Relaxed point defects in RbCu3S2 (P-3m1)

Each is one defect in a periodic cell, named by the atoms that it adds and removes. Nearby atoms may have rearranged, and its site needn't be the most stable one. Unless it was free, the lattice is the bulk crystal's, which may come from another functional.

One S vacancy (Cu24Rb8S15, charge -2), relaxed in r2SCAN+rVV10:
47
Lattice="-5.2054 -9.016 0 -10.4108 0 0 0 0 -12.2302" pbc="T T T"
Cu -13.025 -8.959 -12.181
Cu -10.398 -4.489 -12.203
Cu -11.697 -2.261 -12.206
Cu -6.485 -2.327 -12.211
Cu -11.793 -6.709 -12.094
Cu -9.105 -6.721 -12.116
Cu -3.905 -2.326 -12.125
Cu -2.56 -0.007 -12.12
S -7.808 -1.518 -10.699
S -10.429 -5.943 -10.591
S -2.572 -1.547 -10.605
Rb -5.168 -8.902 -9.325
Rb -7.64 -4.564 -9.338
Rb -2.784 -4.611 -9.308
Rb -10.44 -9.01 -9.198
S -10.42 -3.003 -7.757
S -13.042 -7.521 -7.652
S -7.772 -7.511 -7.713
S -5.198 -2.993 -7.64
Cu -9.084 -6.735 -6.172
Cu -10.402 -4.503 -6.189
Cu -11.7 -2.251 -6.171
Cu -9.123 -2.268 -6.18
Cu -13.061 -9.007 -6.067
Cu -7.764 -9 -6.14
Cu -11.731 -6.766 -6.096
Cu -3.92 -6.754 -6.084
Cu -6.496 -6.735 -6.138
Cu -5.216 -4.498 -6.076
Cu -6.53 -2.27 -6.089
Cu -3.911 -2.227 -6.075
S -10.371 -5.98 -4.607
S -7.879 -1.545 -4.559
S -2.541 -1.481 -4.575
S -5.235 -6.015 -4.528
Rb -5.223 -0.014 -3.091
Rb -2.624 -4.536 -3.03
Rb -5.189 -8.956 -2.925
Rb -7.761 -4.537 -2.929
S -10.427 -3.014 -1.568
S -5.132 -2.957 -1.552
S -7.915 -7.57 -1.455
S -12.904 -7.493 -1.544
Cu -6.394 -6.695 -0.104
Cu -4.036 -6.728 -0.101
Cu -5.252 -4.654 -0.102
Cu -9.071 -2.253 -0.062

One S vacancy (Cu24Rb8S15, charge -1, atomic moments summing to 0.3 μB), relaxed in r2SCAN+rVV10:
47
Lattice="-5.2054 -9.016 0 -10.4108 0 0 0 0 -12.2302" pbc="T T T"
Cu -13.027 -8.976 -12.181
Cu -10.412 -4.492 -12.191
Cu -11.704 -2.259 -12.192
Cu -6.489 -2.295 -12.2
Cu -11.768 -6.727 -12.118
Cu -9.1 -6.723 -12.12
Cu -3.901 -2.312 -12.134
Cu -2.572 -0.002 -12.118
S -7.805 -1.512 -10.674
S -10.43 -5.959 -10.596
S -2.579 -1.541 -10.602
Rb -5.179 -8.91 -9.316
Rb -7.677 -4.557 -9.323
Rb -2.756 -4.597 -9.291
Rb -10.427 -9.011 -9.188
S -13.043 -7.521 -7.658
S -7.769 -7.502 -7.711
S -10.41 -3.006 -7.747
S -5.211 -3.005 -7.653
Cu -7.762 -9.005 -6.157
Cu -9.083 -6.739 -6.171
Cu -10.399 -4.508 -6.187
Cu -11.697 -2.253 -6.176
Cu -9.123 -2.27 -6.163
Cu -11.719 -6.765 -6.121
Cu -3.918 -6.759 -6.092
Cu -6.499 -6.746 -6.127
Cu -5.22 -4.499 -6.088
Cu -6.531 -2.263 -6.107
Cu -3.898 -2.24 -6.114
Cu -7.852 -0.003 -6.095
S -10.379 -5.991 -4.612
S -7.859 -1.531 -4.566
S -2.555 -1.487 -4.597
S -5.224 -6.01 -4.54
Rb -5.213 -0.005 -3.074
Rb -2.613 -4.524 -3.032
Rb -5.203 -8.97 -2.948
Rb -7.777 -4.535 -2.948
S -7.893 -7.558 -1.452
S -12.938 -7.503 -1.524
S -10.424 -3.009 -1.541
S -5.155 -2.96 -1.528
Cu -6.387 -6.692 -0.096
Cu -4.032 -6.709 -0.1
Cu -5.233 -4.654 -0.105
Cu -9.086 -2.252 -0.018

One Cu vacancy (Cu23Rb8S16, charge -1), relaxed in r2SCAN+rVV10:
47
Lattice="-5.2054 -9.016 0 -10.4108 0 0 0 0 -12.2302" pbc="T T T"
Cu -6.509 -2.259 -12.21
Cu -11.701 -2.24 -12.221
Cu -9.087 -2.247 -12.215
Cu -3.907 -2.24 -12.226
S -10.41 -6.023 -10.689
S -5.199 -6.023 -10.685
S -7.8 -1.536 -10.683
S -2.6 -1.493 -10.669
Rb -10.34 -0.025 -9.266
Rb -5.276 -0.024 -9.262
Rb -13.015 -4.521 -9.227
Rb -7.809 -4.511 -9.212
S -13.014 -7.503 -7.653
S -7.807 -7.534 -7.691
S -10.439 -3.003 -7.664
S -5.181 -3.002 -7.661
Cu -7.806 -9.008 -6.116
Cu -11.702 -6.76 -6.107
Cu -9.096 -6.762 -6.135
Cu -6.512 -6.764 -6.136
Cu -3.91 -6.759 -6.106
Cu -10.411 -4.505 -6.116
Cu -5.203 -4.505 -6.115
Cu -9.118 -2.255 -6.125
Cu -6.499 -2.256 -6.123
Cu -3.895 -2.241 -6.099
Cu -1.31 -2.241 -6.101
Cu -7.808 0 -6.114
S -10.38 -6.01 -4.57
S -5.228 -6.011 -4.569
S -7.807 -1.515 -4.576
S -2.6 -1.471 -4.545
Rb -15.543 -8.992 -2.964
Rb -10.481 -8.992 -2.97
Rb -7.807 -4.499 -3.004
Rb -2.599 -4.495 -3.029
S -13.012 -7.458 -1.56
S -7.806 -7.524 -1.563
S -5.205 -2.989 -1.553
S -10.403 -2.985 -1.545
Cu -9.109 -6.771 -0.008
Cu -6.494 -6.773 -0.011
Cu -11.719 -6.74 -0.033
Cu -3.888 -6.733 -0.032
Cu -10.399 -4.501 0.001
Cu -5.204 -4.502 -0.001
Cu -2.599 0.001 0

One interstitial S atom (Cu24Rb8S17, charge -2), loosely relaxed in r2SCAN+rVV10:
49
Lattice="-5.2054 -9.016 0 -10.4108 0 0 0 0 -12.2302" pbc="T T T"
Cu -13.078 -8.993 -12.201
Cu -14.317 -6.802 -12.204
Cu -9.188 -2.139 -12.219
S -0.001 -0.002 -12.215
Cu -11.66 -6.749 -12.114
Cu -9.069 -6.737 -12.105
Cu -10.36 -4.505 -12.107
S -5.207 -5.836 -10.681
S -7.665 -1.59 -10.676
S -2.773 -1.602 -10.702
S -10.375 -6.002 -10.532
Rb -7.787 -4.497 -9.253
Rb -2.616 -4.498 -9.274
Rb -5.205 -0.022 -9.27
Rb -10.406 0 -9.099
S -13.004 -7.502 -7.659
S -7.82 -7.516 -7.651
S -10.419 -3.019 -7.654
S -5.21 -3.007 -7.657
Cu -13.009 -9.012 -6.115
Cu -11.707 -6.758 -6.107
Cu -9.116 -6.765 -6.104
Cu -6.51 -6.762 -6.107
Cu -3.9 -6.751 -6.113
Cu -10.412 -4.517 -6.106
Cu -5.211 -4.505 -6.107
Cu -9.113 -2.257 -6.11
Cu -6.508 -2.255 -6.109
Cu -3.914 -2.261 -6.104
Cu -1.313 -2.268 -6.106
Cu -2.614 -0.008 -6.105
S -10.41 -6.012 -4.553
S -5.202 -6.004 -4.56
S -7.804 -1.5 -4.564
S -2.614 -1.514 -4.555
Rb -0.005 -0.002 -3.109
Rb -7.828 -4.519 -2.966
Rb -10.413 -8.998 -2.948
Rb -13.002 -4.519 -2.946
S -5.243 -3.019 -1.702
S -7.948 -7.431 -1.554
S -12.851 -7.418 -1.528
S -10.412 -3.177 -1.548
Cu -5.259 -4.516 -0.129
Cu -6.549 -2.284 -0.129
Cu -3.957 -2.275 -0.12
Cu -6.432 -6.882 -0.003
Cu -1.3 -2.213 -0.023
Cu -2.546 -0.027 -0.028

One interstitial S atom (Cu24Rb8S17, charge -1, atomic moments summing to 0.8 μB), loosely relaxed in r2SCAN+rVV10:
49
Lattice="-5.2054 -9.016 0 -10.4108 0 0 0 0 -12.2302" pbc="T T T"
Cu -3.952 -6.825 -12.219
Cu -9.142 -2.207 -12.218
Cu -7.892 -0.016 -12.214
S -0.003 -0.003 -12.223
Cu -11.69 -6.772 -12.133
Cu -9.115 -6.742 -12.12
Cu -10.387 -4.537 -12.124
S -5.202 -5.841 -10.694
S -7.648 -1.593 -10.679
S -2.71 -1.563 -10.711
S -10.42 -6.021 -10.544
Rb -7.799 -4.506 -9.205
Rb -2.616 -4.491 -9.202
Rb -5.194 -0.019 -9.197
Rb -10.398 0.001 -9.065
S -13.006 -7.504 -7.659
S -7.817 -7.514 -7.652
S -10.416 -3.02 -7.656
S -5.209 -3.007 -7.66
Cu -13.011 -9.014 -6.113
Cu -11.71 -6.758 -6.106
Cu -9.117 -6.766 -6.105
Cu -6.511 -6.757 -6.106
Cu -3.902 -6.751 -6.111
Cu -10.415 -4.517 -6.107
Cu -5.207 -4.503 -6.108
Cu -9.109 -2.261 -6.111
Cu -6.505 -2.254 -6.11
Cu -3.911 -2.261 -6.106
Cu -1.311 -2.267 -6.108
Cu -2.611 -0.007 -6.106
S -10.41 -6.012 -4.552
S -5.203 -6 -4.558
S -7.803 -1.503 -4.563
S -2.612 -1.513 -4.556
Rb -0.011 -0.002 -3.155
Rb -10.421 -8.997 -3.02
Rb -12.998 -4.526 -3.016
Rb -7.817 -4.509 -3.013
S -5.198 -2.999 -1.685
S -12.912 -7.457 -1.515
S -7.967 -7.427 -1.55
S -10.417 -3.176 -1.534
Cu -5.237 -4.484 -0.107
Cu -6.506 -2.28 -0.112
Cu -3.931 -2.252 -0.094
Cu -7.734 -9.007 -0.016
Cu -6.477 -6.819 -0.005
Cu -11.668 -2.193 -0.008

One interstitial Rb atom (Cu24Rb9S16, charge +1), loosely relaxed in r2SCAN+rVV10:
49
Lattice="-5.2054 -9.016 0 -10.4108 0 0 0 0 -12.2302" pbc="T T T"
Rb -10.418 -8.97 -10.926
S -10.407 -5.782 -10.861
S -2.436 -1.56 -10.857
S -7.979 -1.566 -10.847
S -5.214 -5.986 -10.701
Rb -5.209 -9 -9.179
Rb -7.814 -4.479 -9.182
Rb -2.596 -4.476 -9.19
Rb -10.409 -8.991 -7.904
S -10.409 -2.977 -7.653
S -13.126 -7.423 -7.568
S -7.703 -7.426 -7.568
S -5.206 -3.123 -7.571
Cu -10.41 -4.463 -6.088
Cu -9.112 -2.22 -6.098
Cu -1.293 -2.22 -6.102
Cu -13.112 -8.956 -6.021
Cu -7.709 -8.958 -6.022
Cu -9.025 -6.651 -6.021
Cu -6.476 -6.722 -5.958
Cu -3.946 -6.726 -5.958
Cu -11.805 -6.646 -6.018
Cu -5.214 -4.538 -5.962
Cu -6.528 -2.351 -6.021
Cu -3.88 -2.361 -6.019
S -10.411 -5.967 -4.531
S -7.811 -1.483 -4.534
S -2.593 -1.488 -4.536
S -5.207 -5.99 -4.376
Rb -10.41 -8.997 -3.095
Rb -5.206 -8.961 -3.113
Rb -7.796 -4.49 -3.11
Rb -2.616 -4.489 -3.105
S -10.413 -2.967 -1.892
S -13.042 -7.47 -1.605
S -7.788 -7.467 -1.624
S -5.213 -3.007 -1.601
Cu -10.408 -4.414 -0.296
Cu -11.661 -2.241 -0.293
Cu -9.164 -2.249 -0.284
Cu -11.782 -6.51 -0.153
Cu -9.041 -6.519 -0.158
Cu -2.389 -0.013 -0.161
Cu -6.494 -6.715 -0.056
Cu -6.663 -2.387 -0.14
Cu -3.753 -2.392 -0.146
Cu -8.044 -0.018 -0.146
Cu -3.925 -6.713 -0.043
Cu -5.218 -4.488 -0.024

One interstitial Cu atom (Cu25Rb8S16, charge +1), relaxed in r2SCAN+rVV10:
49
Lattice="-5.2054 -9.016 0 -10.4108 0 0 0 0 -12.2302" pbc="T T T"
Cu -13.004 -8.987 -12.228
Cu -14.285 -6.771 -12.217
Cu -11.739 -6.78 -12.222
Cu -9.146 -6.763 -12.132
Cu -6.472 -6.758 -12.133
Cu -10.422 -4.546 -12.129
Cu -5.203 -4.539 -12.136
Cu -9.086 -2.221 -12.129
Cu -6.53 -2.229 -12.134
S -2.599 -1.505 -10.733
S -10.521 -6.082 -10.586
S -5.096 -6.069 -10.589
S -7.8 -1.369 -10.588
Cu -13.021 -7.539 -10.199
Rb -7.815 -4.508 -9.149
Rb -2.602 -4.333 -9.103
Rb -5.04 -0.094 -9.097
Rb -0.161 -0.089 -9.095
S -13.007 -7.514 -7.94
S -7.81 -7.501 -7.652
S -10.409 -3.008 -7.655
S -5.22 -3.018 -7.662
Cu -12.999 -9.005 -6.353
Cu -14.294 -6.763 -6.351
Cu -11.711 -6.766 -6.351
Cu -7.821 -9.014 -6.104
Cu -9.147 -6.784 -6.133
Cu -6.463 -6.792 -6.135
Cu -10.456 -4.525 -6.136
Cu -5.165 -4.532 -6.138
Cu -3.914 -2.26 -6.107
Cu -1.31 -2.256 -6.107
Cu -9.116 -2.201 -6.14
Cu -6.505 -2.214 -6.139
S -10.541 -6.083 -4.65
S -5.059 -6.092 -4.656
S -7.804 -1.344 -4.658
S -2.611 -1.504 -4.557
Rb -7.804 -4.51 -3.21
Rb -2.6 -4.472 -3.026
Rb -5.179 -0.012 -3.029
Rb -0.03 -0.021 -3.031
S -13.019 -7.511 -1.59
S -7.811 -7.406 -1.468
S -10.31 -3.066 -1.463
S -5.301 -3.056 -1.47
Cu -7.8 -8.988 -0.007
Cu -11.681 -2.27 -0.007
Cu -3.928 -2.271 -0.007

S in place of one Rb atom (Cu24Rb7S17, charge -1), relaxed in r2SCAN+rVV10:
48
Lattice="-5.2054 -9.016 0 -10.4108 0 0 0 0 -12.2302" pbc="T T T"
Cu -14.257 -6.737 -12.227
Cu -11.678 -6.739 -12.204
Cu -9.106 -6.703 -12.167
Cu -9.078 -2.227 -12.203
Cu -2.797 -0.03 -12.194
Cu -10.432 -4.462 -12.149
Cu -1.21 -2.073 -12.11
Cu -6.416 -7.147 -11.987
S -0.926 -0.18 -10.842
S -5.12 -5.92 -10.702
S -2.86 -1.656 -10.679
S -7.668 -1.525 -10.717
S -10.415 -5.978 -10.612
Rb -7.769 -4.501 -9.159
Rb -10.457 -8.96 -9.069
Rb -13.002 -4.56 -9.056
S -10.403 -3.007 -7.654
S -13.088 -7.538 -7.617
S -7.807 -7.502 -7.635
S -5.199 -2.987 -7.608
Cu -7.784 -9.004 -6.093
Cu -11.766 -6.775 -6.087
Cu -9.146 -6.77 -6.11
Cu -3.962 -6.77 -6.07
Cu -6.544 -6.726 -6.066
Cu -10.433 -4.527 -6.118
Cu -9.106 -2.278 -6.093
Cu -11.693 -2.241 -6.107
Cu -6.504 -2.233 -6.057
Cu -3.885 -2.237 -6.065
Cu -7.867 -0.011 -6.065
Cu -5.212 -4.483 -6.047
S -10.442 -6.022 -4.549
S -5.233 -5.995 -4.505
S -7.832 -1.513 -4.514
S -2.561 -1.489 -4.533
Rb -12.983 -4.517 -3.055
Rb -5.226 -8.99 -2.951
Rb -7.874 -4.525 -3.033
Rb -5.189 -0.004 -3.047
S -5.24 -3.085 -1.705
S -12.96 -7.502 -1.546
S -7.874 -7.467 -1.505
S -10.447 -3 -1.49
Cu -3.906 -2.321 -0.185
Cu -5.206 -4.538 -0.091
Cu -6.47 -2.288 -0.097
Cu -12.943 -9.013 -0.002

S in place of one Rb atom (Cu24Rb7S17, charge -3), loosely relaxed in r2SCAN+rVV10:
48
Lattice="-5.2054 -9.016 0 -10.4108 0 0 0 0 -12.2302" pbc="T T T"
S -10.412 -6.019 -10.818
S -5.203 -6.038 -10.742
S -7.821 -1.476 -10.745
S -2.569 -1.494 -10.739
Rb -13.007 -4.518 -9.159
Rb -7.839 -4.518 -9.179
Rb -10.406 -8.994 -9.147
S -5.244 -3.021 -7.871
S -8.049 -7.356 -7.664
S -10.421 -3.318 -7.666
S -12.746 -7.358 -7.636
S -10.407 -0.031 -6.547
Cu -6.359 -6.951 -6.256
Cu -5.256 -4.519 -6.299
Cu -6.547 -2.273 -6.301
Cu -3.939 -2.279 -6.304
Cu -1.27 -2.136 -6.255
Cu -13.162 -9.006 -6.205
Cu -14.267 -6.739 -6.171
Cu -9.171 -2.188 -6.217
Cu -2.584 -0.009 -6.236
Cu -11.653 -6.744 -5.918
Cu -9.092 -6.725 -5.927
Cu -10.384 -4.529 -5.924
S -2.753 -1.578 -4.668
S -5.197 -5.873 -4.643
S -7.699 -1.58 -4.639
S -10.374 -6.002 -4.317
Rb -0.009 -0.01 -3.281
Rb -7.748 -4.48 -3.184
Rb -2.632 -4.471 -3.213
Rb -5.215 -0.053 -3.211
S -13.052 -7.525 -1.652
S -7.775 -7.541 -1.644
S -10.402 -2.973 -1.641
S -5.197 -3.004 -1.582
Cu -13.029 -9.01 -0.08
Cu -11.717 -6.764 -0.137
Cu -9.101 -6.781 -0.123
Cu -6.491 -6.782 -0.076
Cu -3.914 -6.775 -0.073
Cu -10.399 -4.506 -0.126
Cu -11.695 -2.242 -0.073
Cu -9.11 -2.23 -0.072
Cu -2.573 -0.012 -0.076
Cu -5.207 -4.508 -0.03
Cu -3.892 -2.258 -0.03
Cu -6.498 -2.246 -0.033

S in place of one Rb atom (Cu24Rb7S17, charge -2, atomic moments summing to 0.8 μB), loosely relaxed in r2SCAN+rVV10:
48
Lattice="-5.2054 -9.016 0 -10.4108 0 0 0 0 -12.2302" pbc="T T T"
S -10.412 -6.014 -10.806
S -5.21 -6.036 -10.743
S -7.826 -1.484 -10.745
S -2.569 -1.494 -10.742
Rb -10.415 -9 -9.23
Rb -13.011 -4.524 -9.235
Rb -7.835 -4.512 -9.22
S -5.215 -3.01 -7.863
S -8.06 -7.369 -7.669
S -10.438 -3.288 -7.654
S -12.794 -7.393 -7.631
S -10.364 -0.015 -6.531
Cu -6.388 -6.93 -6.254
Cu -5.249 -4.505 -6.295
Cu -6.512 -2.266 -6.294
Cu -3.92 -2.267 -6.293
Cu -7.796 -9.003 -6.23
Cu -14.297 -6.774 -6.178
Cu -9.141 -2.226 -6.207
Cu -1.242 -2.117 -6.247
Cu -7.949 -0.01 -6.201
Cu -11.654 -6.756 -5.952
Cu -9.1 -6.714 -5.938
Cu -10.39 -4.538 -5.94
S -5.204 -5.877 -4.661
S -2.702 -1.549 -4.683
S -7.679 -1.584 -4.643
S -10.402 -6.011 -4.34
Rb -10.407 -0.001 -3.215
Rb -7.762 -4.49 -3.141
Rb -2.643 -4.472 -3.149
Rb -5.207 -0.046 -3.144
S -13.047 -7.523 -1.646
S -7.785 -7.536 -1.644
S -10.405 -2.979 -1.645
S -5.201 -3.004 -1.59
Cu -13.035 -9.013 -0.077
Cu -11.723 -6.764 -0.119
Cu -9.105 -6.778 -0.115
Cu -6.497 -6.782 -0.078
Cu -3.919 -6.776 -0.073
Cu -10.406 -4.504 -0.118
Cu -11.695 -2.242 -0.076
Cu -9.11 -2.236 -0.077
Cu -2.575 -0.01 -0.078
Cu -5.208 -4.511 -0.04
Cu -3.891 -2.259 -0.038
Cu -6.501 -2.245 -0.038

Rb in place of one S atom (Cu24Rb9S15, charge +1), relaxed in r2SCAN+rVV10:
48
Lattice="-5.2054 -9.016 0 -10.4108 0 0 0 0 -12.2302" pbc="T T T"
Cu -7.772 -8.981 -12.224
Cu -11.748 -6.751 -12.219
Cu -9.061 -6.737 -12.222
Cu -3.919 -2.298 -12.225
S -10.404 -6.027 -10.693
S -7.798 -1.508 -10.697
S -2.627 -1.487 -10.699
Rb -5.212 -6.006 -9.377
Rb -12.727 -4.338 -9.214
Rb -8.099 -4.339 -9.192
Rb -10.411 -0.33 -9.219
Rb -5.213 0 -9.193
S -13.09 -7.467 -7.75
S -7.746 -7.476 -7.749
S -5.204 -3.084 -7.746
S -10.418 -3 -7.577
Cu -13.027 -8.989 -6.199
Cu -7.806 -8.996 -6.197
Cu -11.741 -6.757 -6.198
Cu -9.094 -6.763 -6.2
Cu -6.492 -2.266 -6.199
Cu -3.915 -2.273 -6.194
Cu -6.51 -6.761 -6.11
Cu -3.915 -6.757 -6.111
Cu -10.421 -4.53 -6.079
Cu -5.212 -4.512 -6.11
Cu -9.09 -2.232 -6.077
Cu -1.328 -2.236 -6.076
S -10.412 -6.099 -4.625
S -5.21 -6.009 -4.556
S -2.68 -1.453 -4.618
S -7.724 -1.448 -4.626
Rb -10.395 -9.011 -3.086
Rb -12.999 -4.504 -3.081
Rb -7.828 -4.494 -3.082
Rb -10.406 -0.017 -3.074
S -12.915 -7.578 -1.595
S -7.888 -7.552 -1.596
S -10.426 -3.009 -1.559
S -5.214 -2.913 -1.599
Cu -6.343 -6.696 -0.347
Cu -4.012 -6.686 -0.338
Cu -5.166 -4.672 -0.347
Cu -13.025 -9.014 -0.007
Cu -10.424 -4.516 -0.013
Cu -9.119 -2.259 -0.013
Cu -6.51 -2.294 -0.009
Cu -1.324 -2.251 -0.02

Rb in place of one S atom (Cu24Rb9S15, charge -1), relaxed in r2SCAN+rVV10:
48
Lattice="-5.2054 -9.016 0 -10.4108 0 0 0 0 -12.2302" pbc="T T T"
Cu -7.76 -8.999 -12.198
Cu -11.826 -6.729 -12.161
Cu -9.078 -6.724 -12.179
S -7.766 -1.545 -10.78
S -10.441 -5.999 -10.671
S -2.61 -1.537 -10.706
Rb -5.251 -5.935 -9.436
Rb -10.359 -0.294 -9.301
Rb -12.736 -4.349 -9.159
Rb -8.129 -4.319 -9.187
Rb -5.23 -0.008 -9.232
S -7.728 -7.496 -7.764
S -13.085 -7.478 -7.747
S -5.215 -3.067 -7.699
S -10.425 -2.932 -7.591
Cu -7.81 -8.976 -6.16
Cu -11.742 -6.731 -6.197
Cu -9.076 -6.734 -6.225
Cu -13.021 -8.966 -6.14
Cu -6.492 -6.768 -6.124
Cu -3.925 -6.755 -6.117
Cu -10.389 -4.475 -6.083
Cu -5.235 -4.515 -6.075
Cu -6.515 -2.27 -6.136
Cu -3.941 -2.259 -6.122
Cu -9.111 -2.202 -6.053
Cu -1.318 -2.208 -6.047
S -10.387 -6.063 -4.645
S -7.766 -1.449 -4.572
S -2.664 -1.439 -4.576
S -5.22 -6.034 -4.534
Rb -10.407 -9.013 -3.109
Rb -13.01 -4.554 -3.092
Rb -5.197 -8.992 -3.001
Rb -7.784 -4.529 -3.031
S -5.136 -2.928 -1.685
S -12.862 -7.554 -1.647
S -7.94 -7.573 -1.562
S -10.428 -3.037 -1.619
Cu -5.205 -4.684 -0.366
Cu -6.347 -6.718 -0.339
Cu -4.017 -6.735 -0.334
Cu -6.476 -2.371 -0.073
Cu -11.72 -2.28 -0.053
Cu -9.076 -2.29 -0.105
Cu -13.029 -8.99 -0.034
Cu -10.437 -4.528 -0.042
Cu -3.908 -2.361 0.001

Cu in place of one S atom (Cu25Rb8S15, charge +1), relaxed in r2SCAN+rVV10:
48
Lattice="-5.2054 -9.016 0 -10.4108 0 0 0 0 -12.2302" pbc="T T T"
Cu -13.067 -8.999 -12.176
Cu -7.723 -8.973 -12.152
Cu -11.786 -6.712 -12.15
Cu -9.042 -6.716 -12.156
Cu -6.516 -2.309 -12.179
Cu -6.412 -6.707 -12.103
Cu -4.005 -6.701 -12.094
Cu -5.203 -4.624 -12.095
Cu -3.897 -2.354 -12.146
S -10.409 -5.986 -10.67
S -7.823 -1.514 -10.669
S -2.582 -1.51 -10.671
Cu -5.221 -6.019 -10.164
Rb -10.41 -9.014 -9.203
Rb -12.88 -4.427 -9.144
Rb -7.945 -4.425 -9.145
Rb -10.405 -0.161 -9.148
S -13.056 -7.493 -7.802
S -7.761 -7.486 -7.802
S -5.213 -3.051 -7.8
S -10.411 -3.005 -7.603
Cu -13.011 -8.991 -6.222
Cu -7.802 -8.99 -6.227
Cu -11.731 -6.775 -6.229
Cu -9.083 -6.773 -6.226
Cu -6.488 -6.753 -6.221
Cu -3.915 -6.752 -6.225
Cu -5.209 -4.52 -6.222
Cu -6.484 -2.258 -6.22
Cu -3.926 -2.264 -6.228
Cu -10.412 -4.54 -6.099
Cu -9.084 -2.237 -6.095
Cu -1.33 -2.242 -6.099
S -5.198 -6.007 -4.653
S -10.407 -6.125 -4.644
S -7.712 -1.443 -4.636
S -2.699 -1.443 -4.644
Rb -13.007 -4.505 -3.135
Rb -7.814 -4.503 -3.137
Rb -0.002 -0.003 -3.135
Rb -10.402 -9.013 -2.946
S -10.412 -3.004 -1.571
S -13.128 -7.452 -1.433
S -7.708 -7.452 -1.448
S -5.209 -3.133 -1.438
Cu -10.407 -4.502 -0.014
Cu -11.704 -2.25 -0.013
Cu -9.112 -2.258 -0.013

Cu in place of one S atom (Cu25Rb8S15, charge -1), relaxed in r2SCAN+rVV10:
48
Lattice="-5.2054 -9.016 0 -10.4108 0 0 0 0 -12.2302" pbc="T T T"
Cu -13.026 -8.993 -12.184
Cu -10.431 -4.5 -12.186
Cu -11.708 -2.264 -12.184
Cu -9.108 -2.253 -12.225
Cu -6.489 -2.23 -12.184
Cu -9.155 -6.776 -12.113
Cu -11.78 -6.728 -12.114
Cu -3.901 -2.315 -12.099
Cu -2.621 -0.014 -12.099
Cu -5.152 -6.006 -10.72
S -10.448 -5.954 -10.586
S -2.559 -1.551 -10.578
S -7.836 -1.508 -10.648
Rb -15.599 -8.993 -9.161
Rb -7.77 -4.514 -9.178
Rb -5.209 -0.002 -9.222
Rb -2.622 -4.513 -9.087
S -7.845 -7.548 -7.659
S -10.402 -3.001 -7.67
S -12.951 -7.558 -7.637
S -5.214 -2.929 -7.622
Cu -6.489 -6.761 -6.173
Cu -14.294 -6.763 -6.146
Cu -11.677 -6.782 -6.075
Cu -9.111 -6.78 -6.091
Cu -10.389 -4.501 -6.115
Cu -5.198 -4.493 -6.134
Cu -11.7 -2.257 -6.111
Cu -9.117 -2.255 -6.1
Cu -6.518 -2.234 -6.055
Cu -3.909 -2.209 -6.063
Cu -7.797 -0.011 -6.058
Cu -2.599 -0.007 -6.086
S -5.198 -6.016 -4.608
S -10.385 -5.97 -4.54
S -7.856 -1.525 -4.511
S -2.551 -1.512 -4.53
Rb -5.202 0.001 -3.198
Rb -5.22 -8.953 -2.968
Rb -7.753 -4.548 -2.967
Rb -2.647 -4.53 -3.008
S -12.809 -7.59 -1.566
S -8.041 -7.648 -1.492
S -10.427 -3.014 -1.531
S -5.161 -2.776 -1.549
Cu -4.052 -6.693 -0.497
Cu -5.223 -4.657 -0.475
Cu -6.404 -6.695 -0.437

Cu in place of one S atom (Cu25Rb8S15, charge -3), relaxed in r2SCAN+rVV10:
48
Lattice="-5.2054 -9.016 0 -10.4108 0 0 0 0 -12.2302" pbc="T T T"
Cu -13.102 -8.894 -12.206
Cu -11.8 -6.706 -12.206
Cu -9.047 -6.716 -12.151
Cu -6.507 -2.356 -12.19
Cu -11.671 -2.265 -12.183
Cu -3.857 -2.282 -12.071
Cu -2.545 -0.02 -12.082
S -10.457 -5.973 -10.67
S -7.83 -1.448 -10.724
Cu -5.205 -6.077 -10.593
S -2.504 -1.55 -10.545
Rb -10.438 -8.999 -9.286
Rb -7.793 -4.475 -9.244
Rb -15.551 -9.008 -9.114
Rb -13.047 -4.579 -9.146
S -7.945 -7.552 -7.688
S -5.203 -2.87 -7.687
S -12.898 -7.583 -7.582
S -10.396 -3.034 -7.645
Cu -6.495 -6.705 -6.335
Cu -5.192 -4.512 -6.281
Cu -3.917 -6.736 -6.213
Cu -7.852 -9.004 -6.096
Cu -9.146 -6.788 -6.061
Cu -10.389 -4.509 -6.052
Cu -11.693 -2.277 -6.094
Cu -9.092 -2.302 -6.074
Cu -6.494 -2.238 -6.073
Cu -3.907 -2.2 -6.091
Cu -11.696 -6.798 -5.966
Cu -7.764 -0.017 -5.985
S -5.26 -5.99 -4.684
S -10.368 -5.962 -4.464
S -7.826 -1.583 -4.486
S -2.55 -1.497 -4.543
Rb -5.214 -0.017 -3.14
Rb -5.212 -8.914 -2.972
Rb -2.691 -4.541 -3.027
Rb -7.702 -4.567 -2.876
S -12.868 -7.539 -1.674
S -10.436 -2.991 -1.59
S -7.976 -7.715 -1.515
S -5.055 -2.809 -1.524
Cu -4.058 -6.728 -0.322
Cu -6.492 -6.637 -0.282
Cu -5.395 -4.61 -0.253
Cu -9.063 -2.277 -0.066
Cu -10.364 -4.505 -0.032
